Relaxed structures from a DFT study of vanadium on Mo's site beside an adatom of H in free-standing monolayer 2H-MoS2

They can include metastable forms and reference structures, such as a clean host or a free molecule. Learned potentials proposed many of the starting structures, and made any amorphous part.

A slab (HMo35S72V, charge +2, net moment 2 μB), relaxed in rev-vdW-DF2:
109
Lattice="19.0201 0 0 -9.5101 16.4719 0 0 0 19" pbc="T T F"
S 3.176 1.835 7.32
S 6.343 1.828 7.314
S 9.508 1.832 7.312
S 12.678 1.832 7.322
S 15.843 1.833 7.323
S -1.581 4.573 7.32
S 1.587 4.572 7.319
S 4.755 4.578 7.314
S 7.928 4.577 7.31
S 11.094 4.573 7.312
S 14.26 4.577 7.316
S -3.17 7.317 7.314
S -0.001 7.322 7.313
S 3.173 7.324 7.311
S 6.34 7.318 7.312
S 9.508 7.321 7.312
S 12.681 7.321 7.311
S -4.758 10.068 7.314
S -1.582 10.068 7.311
S 1.588 10.065 7.313
S 4.754 10.065 7.315
S 7.926 10.064 7.321
S 11.094 10.061 7.315
S -6.341 12.817 7.321
S -3.169 12.81 7.313
S 0.001 12.814 7.313
S 3.176 12.815 7.32
S 6.339 12.801 7.321
S 9.508 12.804 7.322
S -4.757 15.561 7.319
S -1.581 15.558 7.311
S 1.584 15.557 7.316
S 4.744 15.561 7.321
S 0.006 1.799 7.356
S -7.949 15.579 7.356
S 7.969 15.583 7.434
V 0.077 0.044 8.908
Mo 3.173 0.008 8.892
Mo 9.511 0.002 8.882
Mo 12.668 0.002 8.893
Mo 15.79 0.025 8.906
Mo 1.595 2.745 8.892
Mo 4.763 2.75 8.884
Mo 7.923 2.75 8.88
Mo 11.089 2.744 8.884
Mo -1.589 2.75 8.892
Mo 14.265 2.754 8.891
Mo 0.006 5.494 8.884
Mo 3.17 5.498 8.882
Mo 6.343 5.487 8.88
Mo 9.512 5.492 8.88
Mo 12.675 5.495 8.882
Mo 15.847 5.486 8.884
Mo -4.753 8.237 8.88
Mo -1.587 8.239 8.88
Mo 1.587 8.233 8.881
Mo 4.757 8.236 8.882
Mo 7.921 8.231 8.883
Mo 11.097 8.229 8.881
Mo -3.168 10.978 8.88
Mo 0.004 10.984 8.88
Mo 3.169 10.981 8.884
Mo 6.336 10.97 8.892
Mo 9.517 10.977 8.891
Mo 12.675 10.98 8.884
Mo -4.749 13.73 8.884
Mo -1.587 13.729 8.881
Mo 1.584 13.726 8.884
Mo 4.762 13.73 8.893
Mo 7.918 13.662 8.906
Mo 11.095 13.722 8.892
Mo -3.164 16.469 8.882
S 7.972 15.584 10.322
S 0.011 1.82 10.44
S 6.346 1.829 10.45
S 4.757 4.581 10.45
S -3.169 7.321 10.449
S -0.001 7.326 10.45
S -4.754 10.066 10.448
S -1.582 10.068 10.448
S 1.584 10.064 10.45
S -3.166 12.808 10.45
S -0.002 12.812 10.45
S -7.927 15.572 10.441
S 3.186 1.84 10.459
S 9.504 1.833 10.451
S 12.669 1.838 10.456
S 15.837 1.852 10.469
S -1.581 4.582 10.453
S 1.59 4.581 10.453
S 7.928 4.577 10.45
S 11.092 4.577 10.451
S 14.257 4.587 10.454
S 3.172 7.324 10.451
S 6.339 7.315 10.451
S 9.509 7.318 10.45
S 12.682 7.322 10.451
S 4.747 10.057 10.456
S 7.926 10.053 10.456
S 11.101 10.053 10.454
S -6.333 12.812 10.452
S 3.168 12.81 10.454
S 6.324 12.787 10.472
S 9.522 12.788 10.47
S -4.748 15.558 10.452
S -1.581 15.557 10.451
S 1.574 15.554 10.456
S 4.726 15.555 10.473
H 7.926 15.56 11.69

A slab (HMo35S72V, charge +1, net moment 1 μB), relaxed in rev-vdW-DF2:
109
Lattice="19.0201 0 0 -9.5101 16.4719 0 0 0 19" pbc="T T F"
S 3.175 1.833 7.321
S 6.341 1.828 7.318
S 9.507 1.831 7.318
S 12.679 1.832 7.327
S 15.844 1.834 7.326
S -1.58 4.571 7.322
S 1.586 4.569 7.321
S 4.754 4.577 7.318
S 7.926 4.576 7.316
S 11.094 4.574 7.319
S 14.261 4.578 7.32
S -3.169 7.317 7.318
S -0.001 7.32 7.317
S 3.171 7.321 7.316
S 6.34 7.318 7.318
S 9.508 7.32 7.318
S 12.681 7.322 7.317
S -4.758 10.068 7.318
S -1.583 10.068 7.316
S 1.587 10.064 7.318
S 4.754 10.064 7.32
S 7.926 10.065 7.326
S 11.096 10.062 7.321
S -6.343 12.819 7.323
S -3.171 12.811 7.317
S -0.001 12.813 7.318
S 3.176 12.815 7.325
S 6.341 12.803 7.321
S 9.51 12.803 7.325
S -4.762 15.561 7.322
S -1.585 15.558 7.316
S 1.584 15.557 7.321
S 4.748 15.56 7.321
S 0.006 1.797 7.353
S -7.951 15.579 7.352
S 7.975 15.586 7.422
V 0.076 0.039 8.908
Mo 3.172 0.01 8.896
Mo 6.342 -0.002 8.888
Mo 9.509 0 8.888
Mo 12.672 -0.001 8.896
Mo 15.794 0.027 8.907
Mo -1.586 2.748 8.896
Mo 1.593 2.743 8.896
Mo 4.761 2.747 8.889
Mo 7.923 2.748 8.887
Mo 11.09 2.745 8.89
Mo 14.264 2.754 8.896
Mo 0.003 5.491 8.889
Mo 3.17 5.495 8.888
Mo 6.34 5.488 8.887
Mo 9.51 5.49 8.887
Mo 12.677 5.494 8.888
Mo 15.849 5.487 8.889
Mo -4.753 8.236 8.886
Mo -1.585 8.238 8.886
Mo 1.585 8.233 8.886
Mo 4.755 8.234 8.888
Mo 7.923 8.232 8.89
Mo 11.096 8.231 8.888
Mo -6.342 10.983 8.889
Mo -3.17 10.98 8.886
Mo 0.002 10.982 8.886
Mo 3.17 10.98 8.889
Mo 6.334 10.974 8.896
Mo 9.518 10.974 8.896
Mo -4.753 13.728 8.889
Mo -1.587 13.729 8.886
Mo 1.583 13.727 8.889
Mo 4.763 13.73 8.895
Mo 7.924 13.665 8.907
Mo 11.091 13.725 8.897
S 7.979 15.587 10.316
S 0.011 1.818 10.448
S -7.93 15.573 10.45
S 3.183 1.838 10.466
S 6.344 1.828 10.457
S 9.504 1.831 10.457
S 12.671 1.837 10.461
S 15.84 1.851 10.473
S -1.581 4.58 10.461
S 1.589 4.578 10.46
S 4.755 4.579 10.457
S 7.926 4.577 10.456
S 11.093 4.576 10.457
S 14.259 4.587 10.461
S -3.168 7.321 10.455
S -0.001 7.323 10.456
S 3.17 7.322 10.457
S 6.339 7.315 10.457
S 9.509 7.318 10.457
S 12.683 7.323 10.457
S -4.755 10.067 10.456
S -1.583 10.068 10.455
S 1.584 10.063 10.455
S 4.747 10.058 10.46
S 7.925 10.056 10.461
S 11.103 10.055 10.461
S -6.336 12.814 10.461
S -3.169 12.809 10.456
S -0.003 12.811 10.456
S 3.169 12.811 10.457
S 6.328 12.791 10.475
S 9.523 12.79 10.474
S -4.752 15.558 10.46
S -1.585 15.557 10.457
S 1.575 15.554 10.46
S 4.731 15.554 10.476
H 7.92 15.556 11.684

A slab (HMo35S72V), relaxed in rev-vdW-DF2:
109
Lattice="19.0201 0 0 -9.5101 16.4719 0 0 0 19" pbc="T T F"
S 3.171 1.83 7.33
S 6.339 1.83 7.324
S 9.509 1.831 7.322
S 12.679 1.831 7.328
S 15.846 1.839 7.326
S -1.58 4.569 7.327
S 1.586 4.573 7.324
S 4.754 4.575 7.324
S 7.924 4.575 7.323
S 11.094 4.576 7.323
S 14.265 4.578 7.324
S -3.168 7.32 7.322
S 0.002 7.32 7.322
S 3.17 7.32 7.322
S 6.34 7.32 7.323
S 9.51 7.32 7.323
S 12.681 7.322 7.322
S -4.755 10.069 7.322
S -1.584 10.067 7.321
S 1.587 10.067 7.321
S 4.756 10.064 7.323
S 7.925 10.065 7.329
S 11.098 10.065 7.325
S -6.343 12.82 7.328
S -3.17 12.814 7.323
S 0.001 12.813 7.321
S 3.174 12.814 7.326
S 6.342 12.806 7.322
S 9.516 12.803 7.327
S -4.757 15.559 7.324
S -1.586 15.557 7.322
S 1.583 15.558 7.323
S 4.752 15.561 7.322
S 0.011 1.797 7.358
S -7.949 15.583 7.359
S 7.973 15.584 7.415
V 0.063 0.037 8.908
Mo 3.18 0.002 8.9
Mo 6.341 -0.001 8.892
Mo 9.508 0.001 8.89
Mo 15.803 0.03 8.903
Mo 4.758 2.747 8.894
Mo 7.925 2.745 8.891
Mo 11.092 2.746 8.892
Mo 17.433 2.742 8.898
Mo 1.592 2.753 8.899
Mo 14.262 2.754 8.897
Mo -3.167 5.492 8.892
Mo 0.004 5.491 8.893
Mo 3.17 5.492 8.892
Mo 6.339 5.491 8.891
Mo 9.509 5.49 8.891
Mo 12.679 5.493 8.891
Mo -4.753 8.237 8.89
Mo -1.583 8.237 8.889
Mo 1.586 8.237 8.89
Mo 4.755 8.234 8.891
Mo 7.924 8.233 8.893
Mo 11.096 8.234 8.891
Mo -6.338 10.983 8.893
Mo -3.168 10.983 8.89
Mo 0.002 10.982 8.888
Mo 3.171 10.98 8.89
Mo 6.335 10.977 8.896
Mo 9.516 10.974 8.898
Mo -4.753 13.73 8.894
Mo -1.583 13.727 8.89
Mo 1.584 13.728 8.89
Mo 4.76 13.73 8.894
Mo 7.928 13.671 8.903
Mo 11.092 13.726 8.899
Mo 3.164 16.469 8.896
S 7.977 15.587 10.313
S 0.014 1.815 10.447
S -7.932 15.577 10.447
S 3.177 1.835 10.466
S 6.342 1.83 10.461
S 9.508 1.83 10.459
S 12.673 1.834 10.461
S 15.841 1.853 10.472
S -1.581 4.576 10.462
S 1.587 4.581 10.465
S 4.756 4.578 10.461
S 7.924 4.575 10.458
S 11.094 4.577 10.459
S 14.263 4.585 10.461
S -3.167 7.323 10.458
S 0.002 7.323 10.458
S 3.169 7.321 10.459
S 6.339 7.319 10.46
S 9.511 7.319 10.459
S 12.682 7.322 10.458
S -4.752 10.067 10.459
S -1.583 10.067 10.456
S 1.585 10.067 10.458
S 4.75 10.06 10.461
S 7.924 10.058 10.462
S 11.103 10.06 10.462
S -6.337 12.815 10.462
S -3.167 12.812 10.459
S 0.001 12.811 10.458
S 3.169 12.811 10.457
S 6.33 12.797 10.471
S 9.525 12.793 10.473
S -4.749 15.556 10.466
S -1.585 15.556 10.459
S 1.577 15.556 10.46
S 4.737 15.556 10.471
H 7.911 15.549 11.679

A slab (HMo35S72V, charge -1, net moment 1 μB), relaxed in rev-vdW-DF2:
109
Lattice="19.0201 0 0 -9.5101 16.4719 0 0 0 19" pbc="T T F"
S 3.171 1.831 7.341
S 6.34 1.829 7.336
S 9.509 1.831 7.336
S 12.678 1.831 7.342
S 15.846 1.843 7.337
S -1.58 4.572 7.339
S 1.586 4.575 7.336
S 4.754 4.576 7.336
S 7.924 4.575 7.336
S 11.095 4.576 7.337
S 14.266 4.58 7.339
S -3.167 7.321 7.335
S 0.001 7.321 7.336
S 3.169 7.32 7.335
S 6.34 7.32 7.336
S 9.51 7.321 7.337
S 12.682 7.322 7.337
S -4.754 10.069 7.335
S -1.584 10.067 7.335
S 1.586 10.066 7.334
S 4.754 10.063 7.337
S 7.925 10.064 7.342
S 11.099 10.065 7.339
S -6.341 12.818 7.339
S -3.169 12.813 7.336
S 0.001 12.812 7.334
S 3.171 12.812 7.34
S 6.338 12.803 7.332
S 9.519 12.802 7.337
S -4.755 15.558 7.336
S -1.586 15.556 7.334
S 1.582 15.557 7.337
S 4.746 15.56 7.332
S 0.011 1.802 7.368
S -7.943 15.58 7.367
S 7.972 15.585 7.431
V 0.077 0.043 8.913
Mo 3.182 0.003 8.908
Mo 6.343 -0.001 8.902
Mo 9.506 0 8.902
Mo 15.791 0.034 8.911
Mo -1.587 2.747 8.908
Mo 4.758 2.747 8.904
Mo 7.925 2.744 8.902
Mo 11.092 2.747 8.904
Mo 1.593 2.754 8.908
Mo 14.262 2.753 8.908
Mo -3.164 5.494 8.904
Mo 0.002 5.492 8.903
Mo 3.17 5.494 8.902
Mo 6.339 5.491 8.902
Mo 9.511 5.491 8.902
Mo 12.679 5.493 8.903
Mo -4.751 8.238 8.902
Mo -1.583 8.237 8.901
Mo 1.586 8.237 8.901
Mo 4.753 8.233 8.902
Mo 7.925 8.233 8.904
Mo 11.097 8.234 8.903
Mo -6.334 10.984 8.904
Mo -3.169 10.982 8.901
Mo 0.002 10.982 8.9
Mo 3.169 10.979 8.902
Mo 6.334 10.976 8.907
Mo 9.514 10.974 8.908
Mo -7.925 13.725 8.908
Mo -4.752 13.728 8.903
Mo -1.583 13.727 8.901
Mo 1.583 13.727 8.902
Mo 4.759 13.729 8.904
Mo 7.925 13.659 8.91
Mo 3.163 16.469 8.907
S 7.976 15.587 10.304
S 0.015 1.817 10.453
S 3.177 1.834 10.472
S 6.342 1.829 10.468
S 9.507 1.831 10.468
S 12.672 1.833 10.47
S 15.843 1.854 10.481
S -1.58 4.577 10.471
S 1.588 4.582 10.473
S 4.755 4.578 10.468
S 7.924 4.575 10.467
S 11.094 4.577 10.468
S 14.265 4.586 10.47
S -3.167 7.323 10.468
S 0.001 7.324 10.467
S 3.168 7.321 10.468
S 6.339 7.318 10.468
S 9.511 7.319 10.468
S 12.683 7.322 10.468
S -4.751 10.068 10.468
S -1.584 10.067 10.466
S 1.584 10.066 10.467
S 4.749 10.06 10.47
S 7.923 10.058 10.47
S 11.104 10.061 10.47
S -6.336 12.815 10.471
S -3.167 12.811 10.467
S 0 12.811 10.467
S 3.168 12.811 10.466
S 6.329 12.796 10.48
S 9.526 12.794 10.48
S -7.928 15.576 10.454
S -4.748 15.556 10.473
S -1.586 15.555 10.468
S 1.576 15.555 10.47
S 4.736 15.555 10.481
H 7.9 15.541 11.668

A slab (HMo35S72V, charge -2), relaxed in rev-vdW-DF2:
109
Lattice="19.0201 0 0 -9.5101 16.4719 0 0 0 19" pbc="T T F"
S 9.51 7.315 7.343
S 7.896 10.056 7.318
S 11.125 10.054 7.317
S 0 1.778 7.424
S 3.159 1.825 7.385
S 6.331 1.821 7.38
S 9.51 1.821 7.374
S 12.689 1.821 7.379
S 15.861 1.825 7.384
S -1.577 4.569 7.376
S 1.577 4.569 7.376
S 4.744 4.572 7.37
S 7.918 4.568 7.361
S 11.101 4.568 7.361
S 14.276 4.571 7.37
S -3.161 7.322 7.369
S 0 7.323 7.376
S 3.161 7.322 7.37
S 6.325 7.315 7.352
S 12.695 7.314 7.351
S -4.753 10.078 7.373
S -1.583 10.071 7.381
S 1.584 10.071 7.381
S 4.753 10.078 7.373
S -6.374 12.837 7.414
S -3.187 12.815 7.395
S 0 12.812 7.388
S 3.186 12.816 7.395
S 6.373 12.837 7.415
S 9.51 12.854 7.411
S -4.773 15.55 7.393
S 4.773 15.55 7.393
S -1.592 15.551 7.386
S 1.591 15.551 7.386
S -7.975 15.562 7.458
S 7.975 15.563 7.458
Mo 9.512 10.951 8.817
Mo 4.75 2.749 8.945
Mo 7.922 2.743 8.936
Mo 11.097 2.743 8.936
Mo 14.27 2.749 8.945
Mo -3.164 5.494 8.939
Mo 0 5.494 8.944
Mo 3.164 5.494 8.939
Mo 6.335 5.492 8.928
Mo 9.51 5.488 8.917
Mo 12.685 5.492 8.928
Mo -4.751 8.236 8.93
Mo -1.583 8.238 8.943
Mo 1.583 8.238 8.944
Mo 4.752 8.237 8.93
Mo 7.917 8.235 8.902
Mo 11.103 8.235 8.902
Mo 6.353 10.974 8.936
Mo 12.667 10.973 8.935
Mo 0 16.468 8.948
V 0 0.017 8.984
Mo 3.171 0.013 8.964
Mo 15.848 0.013 8.964
Mo -1.585 2.75 8.954
Mo 1.585 2.751 8.954
Mo -3.17 10.977 8.95
Mo 0 10.98 8.952
Mo 3.17 10.977 8.95
Mo -4.766 13.731 8.97
Mo -1.588 13.723 8.955
Mo 1.587 13.724 8.955
Mo 4.766 13.731 8.97
Mo 7.964 13.732 9.035
Mo 11.055 13.732 9.036
Mo -3.177 16.467 8.953
Mo 3.176 16.467 8.953
S 0 1.809 10.505
S 3.17 1.846 10.525
S 6.339 1.835 10.51
S 9.51 1.835 10.506
S 12.681 1.835 10.509
S 15.85 1.846 10.525
S -1.582 4.582 10.515
S 1.582 4.582 10.515
S 4.755 4.585 10.504
S 7.927 4.583 10.493
S 11.093 4.582 10.493
S 14.265 4.584 10.503
S -3.173 7.323 10.505
S 0 7.323 10.511
S 3.173 7.324 10.505
S 6.347 7.329 10.49
S 9.51 7.33 10.467
S 12.673 7.329 10.49
S -4.769 10.06 10.503
S -1.586 10.062 10.518
S 1.586 10.062 10.518
S 4.769 10.061 10.504
S 7.969 10.082 10.465
S 11.053 10.082 10.466
S -6.336 12.79 10.542
S -3.173 12.805 10.522
S 0 12.809 10.52
S 3.172 12.805 10.523
S 6.336 12.791 10.542
S -7.953 15.616 10.525
S -4.761 15.562 10.533
S -1.587 15.556 10.518
S 1.586 15.556 10.518
S 4.761 15.562 10.533
S 7.953 15.616 10.525
S 9.509 12.999 10.8
H 9.506 14.13 11.683
